Relaxed structures from a DFT study of S substituting for Cu at the coincidence interface of Al-terminated θ-CuAl2(001) with O-terminated α-quartz SiO2(0001)

They can include metastable forms and reference structures, such as a clean host or a free molecule. Learned potentials proposed many of the starting structures, and made any amorphous part.

A periodic cell (Al60Cu29O60SSi25), relaxed in r2SCAN with the first 33 atoms held:
175
Lattice="6.0007 6.0007 0 -12.0015 6.0007 0 0.1169 0.6609 22.6178" pbc="T T T"
Al 0.619 3.66 0.053
Al -5.55 5.508 0.087
Al 3.239 3.536 0.199
Al -7.924 4.222 0.271
Cu -5.971 8.107 0.367
Cu 0.267 1.267 0.821
Al 4.254 6.035 0.824
Al -0.19 6.169 0.822
Cu -5.81 2.96 0.87
Al -7.875 6.956 1.012
Cu -3.74 4.125 1.244
Al -4.161 9.247 1.242
Si 0.973 8.276 19.82
Si -8.948 5.575 20.029
Si -3.844 6.82 20.084
Si -0.735 3.488 20.204
Si -7.188 10.127 20.227
O -0.461 8.734 20.315
O -10.153 6.341 20.795
O -2.442 6.659 20.939
O -5.091 6.608 21.023
O 2.003 7.923 21.016
O -8.457 9.69 21.11
O -2.273 10.514 21.092
O 0.512 3.317 21.195
O -2.027 3.926 21.155
Al -1.923 8.589 21.187
O -5.868 10.186 21.176
Cu -9.641 8.009 22.038
Al -5.25 11.638 22.083
Al -3.192 2.905 22.272
Al -2.028 5.475 22.258
Cu 2.129 6.307 22.436
Cu -2.006 7.804 1.085
Cu -9.862 5.679 1.413
Cu -1.127 3.591 1.75
Cu -4.204 6.761 1.77
Cu 1.947 7.04 1.805
Cu -7.131 9.681 1.953
Al -2.217 5.661 2.851
Al 0.894 4.794 2.963
Al -5.175 4.777 3.103
Al -6.13 7.677 3.139
Al -0.182 7.703 3.119
Al -0.259 1.625 3.168
Al -9.204 8.833 3.208
Al -3.154 2.842 3.265
Al 3.83 5.612 3.34
Al -8.051 5.721 3.29
Al -2.98 8.569 3.348
Al -5.025 10.508 3.395
Cu -10.155 6.705 4.148
Cu -7.052 3.712 4.247
Cu -1.064 3.76 4.221
Cu 1.877 6.744 4.271
Cu -4.112 6.685 4.359
Cu -7.115 9.66 4.442
Al -0.106 5.76 5.434
Al -2.006 1.692 5.53
Al 0.959 2.716 5.477
Al -5.004 2.796 5.46
Al -3.078 4.706 5.488
Al -6.093 5.749 5.526
Al -8.111 7.648 5.518
Al -3.144 10.595 5.503
Al -6.179 11.735 5.535
Al 2.801 4.635 5.646
Al -2.041 7.593 5.612
Al -5.09 8.696 5.632
Cu -1.013 3.748 6.635
Cu -1.057 9.697 6.6
Cu -10.096 6.622 6.662
Cu 1.955 6.757 6.711
Cu -4.103 6.702 6.835
Cu -7.17 9.675 6.891
Al -7.905 5.821 7.669
Al -2.965 2.794 7.834
Al -0.112 7.591 7.758
Al -0.081 1.602 7.855
Al -4.903 4.594 7.923
Al 0.878 4.841 7.901
Al -2.072 5.68 7.896
Al -5.084 10.55 7.889
Al 3.943 5.803 7.97
Al -9.274 8.696 8.048
Al -3.091 8.682 7.978
Al -6.035 7.734 8.115
Cu -0.963 9.593 8.888
Cu -10.068 6.43 9.085
Cu 1.968 6.881 9.225
Cu -7.215 9.715 9.425
Cu -3.982 6.665 9.489
S -1.217 2.985 9.7
Al -8.642 4.708 10.055
Al -7.989 7.309 10.076
Al -6.013 5.394 10.278
Al 0.441 8.502 10.441
Al 0.835 4.155 10.493
Al -2.123 7.994 10.493
Al -5.581 11.127 10.59
Al -1.987 5.223 10.75
Al 3.419 5.457 10.72
Al -5.59 8.152 10.889
Al 1.508 1.787 11.016
Al -2.865 2.204 10.962
O -5.507 4.054 11.606
O -2.536 9.605 11.557
O -0.419 5.029 11.706
O -5.014 9.759 11.745
O -2.925 3.93 11.796
O 1.994 5.111 11.8
O -8.849 7.61 11.797
O -11.557 6.519 11.877
O 3.881 6.891 12.013
O -6.324 7.676 12.451
Si -4.291 4.223 12.673
Si -3.689 9.615 12.704
Si 0.74 5.422 12.802
Si -0.765 0.814 12.939
Si -7.795 7.892 13.016
O -4.311 5.716 13.237
O 0.497 6.889 13.441
O -3.546 8.228 13.502
O -8.078 9.397 13.562
O -0.544 2.221 13.657
O -3.638 10.872 13.689
O -4.301 3.141 13.865
O 0.879 4.377 14.024
O 5.209 5.625 14.006
Si -3.84 6.846 14.283
O -8.081 6.903 14.26
Si 1.015 7.888 14.628
Si -7.407 10.305 14.711
Si 0.028 3.236 14.782
Si -8.815 5.618 14.871
O -2.484 6.29 14.971
O -7.727 4.574 15.422
O -4.977 7.104 15.388
O -6.241 9.454 15.437
O -1.229 3.954 15.467
O 2.105 7.066 15.476
O -0.155 8.471 15.579
O 0.947 2.435 15.822
O 3.501 4.791 15.775
O -9.856 6.084 16.007
Si -2.012 5.216 16.095
Si -5.697 8.209 16.318
Si -0.911 9.628 16.437
Si 2.673 5.957 16.521
O -3.301 4.542 16.777
Si -10.5 7.312 16.851
O -1.043 6.026 17.094
O -6.885 7.431 17.085
O 1.45 5.177 17.245
O -5.864 4.544 17.255
O -4.608 8.815 17.34
O 3.648 6.773 17.506
O -1.981 8.952 17.456
O 0.277 0.724 17.717
O -9.359 7.983 17.791
Si -4.403 4.642 17.946
Si 0.185 5.723 18.111
Si -3.366 9.235 18.242
Si -7.84 7.796 18.348
Si 4.886 6.812 18.546
O -4.077 6.056 18.682
O -3.472 10.762 18.723
O 0.748 7.041 18.804
O -4.259 3.448 18.992
O -7.149 9.113 18.959
O -0.396 4.666 19.159
O -1.148 2.189 19.365
O -7.855 6.633 19.472
O 4.701 5.612 19.585
O -3.402 8.388 19.668

A periodic cell (Al60Cu29O60SSi25), relaxed in r2SCAN with the first 33 atoms held:
175
Lattice="6.0007 6.0007 0 -12.0015 6.0007 0 0.1169 0.6609 22.6178" pbc="T T T"
Al 0.619 3.66 0.053
Al -5.55 5.508 0.087
Al 3.239 3.536 0.199
Al -7.924 4.222 0.271
Cu -5.971 8.107 0.367
Cu 0.267 1.267 0.821
Al 4.254 6.035 0.824
Al -0.19 6.169 0.822
Cu -5.81 2.96 0.87
Al -7.875 6.956 1.012
Cu -3.74 4.125 1.244
Al -4.161 9.247 1.242
Si 0.973 8.276 19.82
Si -8.948 5.575 20.029
Si -3.844 6.82 20.084
Si -0.735 3.488 20.204
Si -7.188 10.127 20.227
O -0.461 8.734 20.315
O -10.153 6.341 20.795
O -2.442 6.659 20.939
O -5.091 6.608 21.023
O 2.003 7.923 21.016
O -8.457 9.69 21.11
O -2.273 10.514 21.092
O 0.512 3.317 21.195
O -2.027 3.926 21.155
Al -1.923 8.589 21.187
O -5.868 10.186 21.176
Cu -9.641 8.009 22.038
Al -5.25 11.638 22.083
Al -3.192 2.905 22.272
Al -2.028 5.475 22.258
Cu 2.129 6.307 22.436
Cu -2.005 7.808 1.088
Cu -9.865 5.687 1.405
Cu -1.151 3.677 1.731
Cu -4.22 6.768 1.758
Cu 1.936 7.058 1.806
Cu -7.109 9.749 1.937
Al -2.244 5.718 2.85
Al 0.896 4.823 2.976
Al -0.279 1.71 3.126
Al -5.193 4.802 3.102
Al -6.136 7.737 3.116
Al -0.199 7.759 3.114
Al 2.808 2.911 3.18
Al -3.196 2.875 3.258
Al 3.809 5.693 3.336
Al -8.084 5.757 3.288
Al -2.977 8.605 3.33
Al -4.995 10.564 3.392
Cu -10.169 6.79 4.103
Cu -1.111 3.831 4.197
Cu -7.089 3.773 4.252
Cu -4.145 6.735 4.34
Cu 1.846 6.789 4.286
Cu -7.108 9.759 4.424
Al 0.935 2.82 5.371
Al -0.156 5.835 5.425
Al -2.064 1.745 5.476
Al -5.055 2.833 5.458
Al -3.137 4.769 5.454
Al -6.159 5.851 5.472
Al -8.131 7.757 5.474
Al -6.177 11.878 5.51
Al -2.082 7.687 5.604
Al -5.088 8.763 5.561
Al -3.196 10.716 5.556
Al 2.8 4.683 5.66
Cu -7.106 3.78 6.606
Cu -1.105 3.823 6.582
Cu -10.11 6.801 6.657
Cu 1.923 6.774 6.722
Cu -4.132 6.784 6.8
Cu -7.16 9.786 6.882
Al -7.836 6.004 7.616
Al -0.11 1.818 7.736
Al -0.154 7.614 7.72
Al -3.147 2.861 7.75
Al -5.041 4.705 7.815
Al -5.071 10.753 7.759
Al 0.865 4.823 7.9
Al -2.161 5.752 7.938
Al 3.973 5.889 7.983
Al -9.241 8.78 7.973
Al -3.17 8.809 7.957
Al -5.917 8.023 8.113
Cu -0.999 9.564 8.901
Cu -1.189 3.73 8.951
Cu 2.03 6.944 9.2
Cu -4.109 6.771 9.378
Cu -7.275 9.812 9.444
S -10.242 5.736 9.796
Al -7.912 7.432 9.939
Al -5.838 5.293 10.296
Al 0.515 8.41 10.334
Al 0.672 3.816 10.361
Al -8.301 4.702 10.351
Al -2.138 7.874 10.407
Al -2.438 2.466 10.535
Al -1.694 5.26 10.802
Al 3.325 5.609 10.759
Al -5.532 7.956 10.976
Al -5.892 10.866 11.08
Al -10.5 7.618 11.211
O -5.3 3.88 11.526
O -2.735 3.96 11.746
O -0.148 4.882 11.732
O -8.803 7.491 11.742
O -2.489 9.489 11.676
O 4.058 7.15 11.759
O -5.033 9.528 11.925
O 2.343 5.225 12.157
O -11.527 6.408 12.155
O -6.317 7.437 12.499
Si -4.111 4.082 12.635
Si -3.652 9.445 12.803
Si 0.933 5.334 12.881
Si -0.873 0.873 12.974
Si -7.786 7.742 13.015
O -4.297 5.536 13.285
O 0.471 6.776 13.498
O -3.475 8.034 13.521
O -8.039 9.252 13.545
O -0.639 2.232 13.757
O -4.144 2.957 13.785
O -3.676 10.69 13.8
O 4.888 5.635 13.964
O 0.957 4.271 14.103
O -8.192 6.796 14.247
Si -3.836 6.686 14.318
Si 1.081 7.794 14.613
Si -7.472 10.228 14.692
Si 0.065 3.179 14.864
Si -8.829 5.499 14.921
O -2.472 6.164 15.003
O -7.663 4.514 15.406
O -4.98 7.047 15.39
O -6.215 9.45 15.379
O 2.152 6.952 15.469
O -1.122 3.909 15.643
O -0.041 8.465 15.575
O 0.987 2.289 15.82
O 3.475 4.621 15.837
O -9.824 5.956 16.098
Si -1.971 5.165 16.171
Si -5.672 8.209 16.285
Si -0.849 9.585 16.436
Si 2.693 5.855 16.536
O -3.263 4.485 16.836
Si -10.468 7.217 16.895
O -1.04 6.055 17.138
O -6.863 7.456 17.076
O -5.839 4.531 17.264
O 1.448 5.133 17.284
O -4.564 8.82 17.286
O 3.688 6.689 17.488
O -1.94 8.929 17.451
O -11.694 6.665 17.777
O -9.341 7.941 17.806
Si -4.389 4.636 17.97
Si 0.197 5.727 18.133
Si -3.336 9.225 18.223
Si -7.816 7.789 18.351
Si 4.894 6.795 18.559
O -4.075 6.065 18.677
O -3.447 10.748 18.72
O 0.782 7.053 18.79
O -4.254 3.468 19.038
O -7.142 9.12 18.956
O -0.398 4.694 19.194
O -1.145 2.203 19.332
O -7.838 6.627 19.478
O 4.684 5.628 19.631
O -3.398 8.383 19.652

A periodic cell (Al60Cu29O60SSi25), relaxed in r2SCAN with the first 33 atoms held:
175
Lattice="6.0007 6.0007 0 -12.0015 6.0007 0 0.1169 0.6609 22.6178" pbc="T T T"
Al 0.619 3.66 0.053
Al -5.55 5.508 0.087
Al 3.239 3.536 0.199
Al -7.924 4.222 0.271
Cu -5.971 8.107 0.367
Cu 0.267 1.267 0.821
Al 4.254 6.035 0.824
Al -0.19 6.169 0.822
Cu -5.81 2.96 0.87
Al -7.875 6.956 1.012
Cu -3.74 4.125 1.244
Al -4.161 9.247 1.242
Si 0.973 8.276 19.82
Si -8.948 5.575 20.029
Si -3.844 6.82 20.084
Si -0.735 3.488 20.204
Si -7.188 10.127 20.227
O -0.461 8.734 20.315
O -10.153 6.341 20.795
O -2.442 6.659 20.939
O -5.091 6.608 21.023
O 2.003 7.923 21.016
O -8.457 9.69 21.11
O -2.273 10.514 21.092
O 0.512 3.317 21.195
O -2.027 3.926 21.155
Al -1.923 8.589 21.187
O -5.868 10.186 21.176
Cu -9.641 8.009 22.038
Al -5.25 11.638 22.083
Al -3.192 2.905 22.272
Al -2.028 5.475 22.258
Cu 2.129 6.307 22.436
Cu -2.002 7.819 1.11
Cu -9.866 5.677 1.402
Cu -1.157 3.642 1.74
Cu -4.222 6.758 1.772
Cu 1.916 7.051 1.824
Cu -7.155 9.715 1.952
Al -2.239 5.69 2.856
Al 0.837 4.823 3
Al -0.306 1.685 3.134
Al -5.223 4.774 3.116
Al -6.157 7.715 3.112
Al -0.219 7.765 3.14
Al 2.729 2.873 3.159
Al -3.211 2.864 3.275
Al -8.093 5.745 3.31
Al 3.778 5.675 3.346
Al -2.987 8.601 3.362
Al -5.066 10.532 3.367
Cu -10.224 6.735 4.109
Cu -1.125 3.778 4.236
Cu -7.102 3.753 4.342
Cu -4.17 6.721 4.324
Cu 1.805 6.777 4.311
Cu -7.165 9.71 4.428
Al 0.89 2.749 5.443
Al -3.105 4.762 5.431
Al -0.186 5.771 5.432
Al -8.212 7.73 5.431
Al -2.101 1.707 5.504
Al -5.057 2.825 5.54
Al -6.179 5.833 5.518
Al -3.249 10.647 5.537
Al -6.245 11.795 5.529
Al 2.756 4.645 5.626
Al -2.045 7.653 5.65
Al -5.157 8.763 5.597
Cu -1.123 3.754 6.64
Cu -10.213 6.716 6.637
Cu -4.153 6.768 6.737
Cu 1.892 6.721 6.759
Cu -1.147 9.771 6.777
Cu -7.225 9.725 6.881
Al -8.023 6.077 7.512
Al -3.098 2.751 7.839
Al 0.917 4.656 7.848
Al -4.783 4.755 7.756
Al -0.203 7.411 7.8
Al -5.146 10.625 7.847
Al -3.257 8.642 7.929
Al -0.081 1.698 7.951
Al -2.189 5.699 8.023
Al 3.926 5.822 8.007
Al -6.091 7.83 8.088
Al -9.23 8.671 8.079
S -6.488 3.701 8.968
Cu -1.137 3.677 9.023
Cu -10.038 6.41 9.058
Cu 1.941 6.835 9.254
Cu -4.176 6.733 9.359
Cu -7.214 9.759 9.445
Al -2.629 10.501 9.759
Al -7.939 7.111 10.071
Al 0.77 4.027 10.421
Al -2.165 7.671 10.371
Al -2.471 2.37 10.542
Al -5.863 5.417 10.466
Al 0.417 8.182 10.565
Al -5.532 11.14 10.574
Al 3.342 5.5 10.793
Al -5.6 8.224 10.819
Al -1.737 5.115 10.878
Al -10.371 7.759 11.018
O -2.422 9.477 11.319
O -5.382 3.899 11.563
O -4.884 9.746 11.64
O 4.14 7.07 11.696
O -2.789 3.842 11.776
O -0.164 4.941 11.82
O -8.746 7.492 11.782
O -11.394 6.473 11.895
O 2.35 5.315 12.243
O -6.235 7.679 12.401
Si -3.52 9.538 12.534
Si -4.16 4.1 12.646
Si -0.692 0.836 12.825
Si 0.935 5.391 12.959
Si -7.705 7.811 13.005
O -4.251 5.609 13.194
O -3.426 8.121 13.298
O 0.459 6.839 13.546
O -0.436 2.185 13.63
O -8.059 9.273 13.595
O -3.444 10.758 13.564
O 5.096 5.601 13.821
O -4.224 3.051 13.856
O 0.965 4.336 14.182
O -7.927 6.774 14.22
Si -3.801 6.815 14.182
Si -7.406 10.299 14.646
Si 1.041 7.86 14.672
Si 0.021 3.199 14.805
Si -8.775 5.552 14.812
O -2.485 6.294 14.965
O -4.955 7.185 15.24
O -1.306 3.914 15.352
O -6.19 9.53 15.401
O -7.78 4.524 15.525
O 2.114 7.049 15.544
O -0.108 8.502 15.608
O 3.534 4.786 15.742
O -9.908 6.092 15.831
O 0.821 2.404 15.937
Si -1.994 5.192 16.052
Si -5.639 8.256 16.244
Si 2.727 5.928 16.542
Si -0.882 9.616 16.494
O -3.268 4.546 16.791
Si -10.49 7.246 16.825
O -0.947 5.953 17.014
O -6.794 7.467 17.058
O -5.839 4.574 17.266
O 1.544 5.144 17.329
O -4.518 8.816 17.262
O 3.741 6.75 17.482
O -1.902 8.912 17.545
O -9.293 7.908 17.696
O -11.635 6.619 17.776
Si -4.376 4.645 17.951
Si 0.228 5.701 18.108
Si -3.329 9.224 18.242
Si -7.79 7.779 18.309
Si 4.949 6.789 18.552
O -4.053 6.059 18.683
O -3.453 10.753 18.715
O 0.738 7.052 18.789
O -4.25 3.449 18.998
O -7.154 9.114 18.953
O -0.403 4.685 19.173
O -1.095 2.187 19.342
O -7.847 6.625 19.45
O 4.697 5.621 19.615
O -3.42 8.392 19.675

A slab (Al60Cu29O60SSi25, net moment 1.7 μB), relaxed in r2SCAN with the first 33 atoms held:
175
Lattice="6.0007 6.0007 0 -12.0015 6.0007 0 0 0 34.44" pbc="T T F"
Si 0.973 8.276 14.96
Si -8.948 5.575 15.169
Si -3.844 6.82 15.224
Si -0.735 3.488 15.343
Si -7.188 10.127 15.366
O -0.461 8.734 15.455
O -10.153 6.341 15.935
O -2.442 6.659 16.078
O 3.544 3.689 16.25
O -8.274 4.513 16.232
O -5.091 6.608 16.162
O 2.003 7.923 16.155
O 0.512 3.317 16.334
O -2.027 3.926 16.295
Al -1.923 8.589 16.326
O -5.868 10.186 16.315
Al -11.251 5.637 17.222
Cu -9.641 8.009 17.177
Al -3.192 2.905 17.411
Al -2.028 5.475 17.397
Cu 2.129 6.307 17.576
Al 0.736 4.32 17.81
Al -5.433 6.169 17.845
Al 3.356 4.197 17.956
Al -7.807 4.883 18.028
Cu -5.854 8.768 18.124
Cu 0.384 1.928 18.578
Cu -5.693 3.621 18.627
Al 4.371 6.695 18.581
Al -0.073 6.829 18.58
Al -7.758 7.617 18.769
Cu -3.624 4.786 19.001
Al -4.044 9.908 18.999
O -8.61 7.802 6.537
O -3.501 9.711 6.497
O -0.253 0.677 6.575
O -3.269 3.975 6.568
O 1.551 5.708 6.674
O -10.897 6.512 7.41
O -6.266 7.834 7.605
O -2.168 4.129 7.739
O 2.674 5.835 7.824
Si -4.073 9.254 7.902
Si -7.907 7.771 7.985
Si -3.747 4.033 8.113
O -5.75 9.104 8.078
Si -0.335 0.578 8.186
Si 1.144 5.426 8.215
O -3.458 7.805 8.33
O -4.452 5.331 8.739
O -4.335 2.75 8.847
O 0.857 3.969 8.789
O -8.237 6.424 8.815
O 5.205 5.308 8.998
O -8.239 9.003 8.991
O -0.683 1.851 9.093
O 0.292 6.519 9.052
O -3.817 10.296 9.142
Si -3.895 6.705 9.4
Si -0.028 3.115 9.834
Si -7.514 10.153 9.84
Si -8.952 5.439 9.856
Si 0.898 7.782 9.877
O -2.596 6.332 10.293
O -1.212 4.041 10.399
O -5.058 7.265 10.375
O -0.263 8.589 10.647
O 3.322 4.898 10.689
O -7.794 4.751 10.751
O -9.934 6.253 10.873
O 1.946 7.183 10.947
O -6.463 9.516 10.9
O 0.88 2.593 11.07
Si -1.936 5.209 11.223
Si -5.686 8.236 11.477
Si -6.906 3.726 11.587
Si 2.694 5.964 11.698
Si -10.465 7.374 11.901
O -3.099 4.442 12.05
O -0.877 5.971 12.177
O -5.734 4.553 12.343
O -6.719 7.329 12.344
O -4.508 8.784 12.45
O 1.611 5.115 12.578
O 3.809 6.692 12.604
O -1.874 9.015 12.703
O -9.249 7.947 12.826
O 0.418 0.742 12.906
Si -4.31 4.619 13.085
Si 0.27 5.689 13.272
Si -3.315 9.239 13.383
Si -7.779 7.762 13.475
Si -1.004 0.797 13.672
O -4.025 6.044 13.836
O -9.486 4.76 13.883
O 0.761 7.034 13.977
O -7.144 9.104 14.12
O -4.252 3.468 14.194
O -0.402 4.702 14.352
O -1.113 2.176 14.515
O -7.862 6.652 14.664
O 4.766 5.63 14.765
O -3.392 8.397 14.838
Cu -1.886 8.472 18.868
Cu -9.752 6.345 19.191
Cu -1.034 4.263 19.508
Cu -4.092 7.406 19.535
Cu 2.038 7.701 19.577
Cu -7.027 10.351 19.705
Al -2.119 6.324 20.618
Al 0.956 5.435 20.744
Al -0.181 2.286 20.902
Al 2.876 3.497 20.943
Al -5.118 5.426 20.864
Al -6.017 8.349 20.863
Al -0.106 8.384 20.879
Al -3.112 3.505 21.031
Al 3.903 6.289 21.081
Al -7.959 6.379 21.074
Al -2.883 9.23 21.108
Al -4.909 11.169 21.151
Cu -10.078 7.375 21.905
Cu -1.022 4.397 21.983
Cu 1.925 7.398 22.034
Cu -6.988 4.371 22.088
Cu -4.047 7.337 22.094
Cu -7.017 10.321 22.152
Al 1.017 3.393 23.197
Al -3.061 5.342 23.223
Al -0.08 6.408 23.196
Al -0.089 0.406 23.292
Al -1.99 2.317 23.255
Al -4.978 3.432 23.287
Al -9.068 5.29 23.326
Al 2.902 5.276 23.347
Al -6.078 6.404 23.323
Al -8.024 8.303 23.268
Al -4.995 9.38 23.349
Al -1.954 8.288 23.376
Cu -1.037 4.372 24.377
Cu -10.046 7.349 24.445
Cu 1.967 7.361 24.445
Cu -7.005 4.345 24.518
Cu -4.038 7.345 24.51
Cu -7.04 10.343 24.608
Al -0.044 2.357 25.572
Al -3.058 3.408 25.607
Al 2.893 3.387 25.625
Al 0.99 5.313 25.569
Al -1.958 6.383 25.605
Al 4.037 6.425 25.621
Al -5.004 11.313 25.641
Al -5.001 5.319 25.713
Al -8.037 6.36 25.658
Al -6.13 8.285 25.658
Al -0.059 8.303 25.661
Al -3.07 9.405 25.673
Cu -1.012 4.339 26.847
Cu -10.055 7.344 26.946
Cu 2.003 7.332 26.915
Cu -7.038 4.349 27.009
Cu -4.045 7.369 26.968
Al -0.13 0.455 27.904
Al -1.94 2.308 27.874
Al -4.871 3.444 27.891
Al 1.011 3.415 27.91
Al -9.185 5.24 27.916
Al 2.853 5.229 27.871
Al -3.042 5.291 27.897
Al -0.02 6.321 27.928
Al -6.203 6.527 27.898
Al -1.883 8.17 27.867
Al -8.011 8.366 27.91
Al -5.054 9.459 27.902
S -7.093 10.474 28.952
